Relaxed structures: CaZrP2

In CaZrP2, one Zr atom in 7 was replaced by Sc or Ti. All runs used one cell of 28 atoms, in which the atoms and the lattice relaxed.

CaZrP2 (R-3m), relaxed in r2SCAN:
{"group": "R-3m", "cell": {"a": 3.859, "c": 19.82}, "sites": [["Ca", "3a", 0, 0, 0], ["P", "6c", 0, 0, 0.2414], ["Zr", "3b", 0, 0, 0.5]]}

CaZrP2 (R-3m), relaxed in r2SCAN+D3(BJ)-ATM:
{"group": "R-3m", "cell": {"a": 3.843, "c": 19.725}, "sites": [["Ca", "3a", 0, 0, 0], ["P", "6c", 0, 0, 0.2417], ["Zr", "3b", 0, 0, 0.5]]}

Sc substituting for Zr in CaZrP2 (R-3m), 1 in 7, relaxed in r2SCAN:
{"group": "R-3", "cell": {"a": 10.225, "c": 19.82}, "sites": [["Ca", "3a", 0, 0, 0], ["Ca", "18f", 0.0478, 0.2376, 0.6664], ["P", "6c", 0, 0, 0.2412], ["P", "18f", 0.047, 0.2377, 0.9079], ["P", "18f", 0.0481, 0.2403, 0.4252], ["Sc", "3b", 0, 0, 0.5], ["Zr", "18f", 0.0493, 0.2398, 0.1667]]}

Sc substituting for Zr in CaZrP2 (R-3m), 1 in 7, relaxed in PBEsol:
{"group": "R-3", "cell": {"a": 10.068, "c": 19.626}, "sites": [["Ca", "3b", 0, 0, 0.5], ["Ca", "18f", 0.0477, 0.8099, 0.1665], ["P", "6c", 0, 0, 0.2583], ["P", "18f", 0.0473, 0.8096, 0.4084], ["P", "18f", 0.048, 0.8084, 0.9249], ["Sc", "3a", 0, 0, 0], ["Zr", "18f", 0.049, 0.8095, 0.6667]]}

Sc substituting for Zr in CaZrP2 (R-3m), 1 in 7, relaxed in r2SCAN+D3(BJ)-ATM:
{"group": "R-3", "cell": {"a": 10.18, "c": 19.728}, "sites": [["Ca", "3b", 0, 0, 0.5], ["Ca", "18f", 0.0477, 0.8101, 0.1664], ["P", "6c", 0, 0, 0.2586], ["P", "18f", 0.0471, 0.8094, 0.4082], ["P", "18f", 0.0481, 0.808, 0.925], ["Sc", "3a", 0, 0, 0], ["Zr", "18f", 0.0493, 0.8095, 0.6667]]}

Ti substituting for Zr in CaZrP2 (R-3m), 1 in 7, relaxed in r2SCAN:
{"group": "R-3", "cell": {"a": 10.156, "c": 19.784}, "sites": [["Ca", "3b", 0, 0, 0.5], ["Ca", "18f", 0.0451, 0.8071, 0.1672], ["P", "6c", 0, 0, 0.2585], ["P", "18f", 0.0453, 0.8151, 0.9269], ["P", "18f", 0.0484, 0.8097, 0.4083], ["Ti", "3a", 0, 0, 0], ["Zr", "18f", 0.049, 0.8092, 0.6667]]}

Ti substituting for Zr in CaZrP2 (R-3m), 1 in 7, relaxed in PBEsol:
{"group": "R-3", "cell": {"a": 10.002, "c": 19.578}, "sites": [["Ca", "3a", 0, 0, 0], ["Ca", "18f", 0.0448, 0.2383, 0.6674], ["P", "6c", 0, 0, 0.242], ["P", "18f", 0.0451, 0.2295, 0.4264], ["P", "18f", 0.0483, 0.2386, 0.9088], ["Ti", "3b", 0, 0, 0.5], ["Zr", "18f", 0.0491, 0.2398, 0.1667]]}

Ti substituting for Zr in CaZrP2 (R-3m), 1 in 7, relaxed in r2SCAN+D3(BJ)-ATM:
{"group": "R-3", "cell": {"a": 10.111, "c": 19.689}, "sites": [["Ca", "3b", 0, 0, 0.5], ["Ca", "18f", 0.045, 0.8069, 0.1673], ["P", "6c", 0, 0, 0.2582], ["P", "18f", 0.0452, 0.8152, 0.9266], ["P", "18f", 0.0484, 0.8097, 0.4086], ["Ti", "3a", 0, 0, 0], ["Zr", "18f", 0.0491, 0.8092, 0.6667]]}
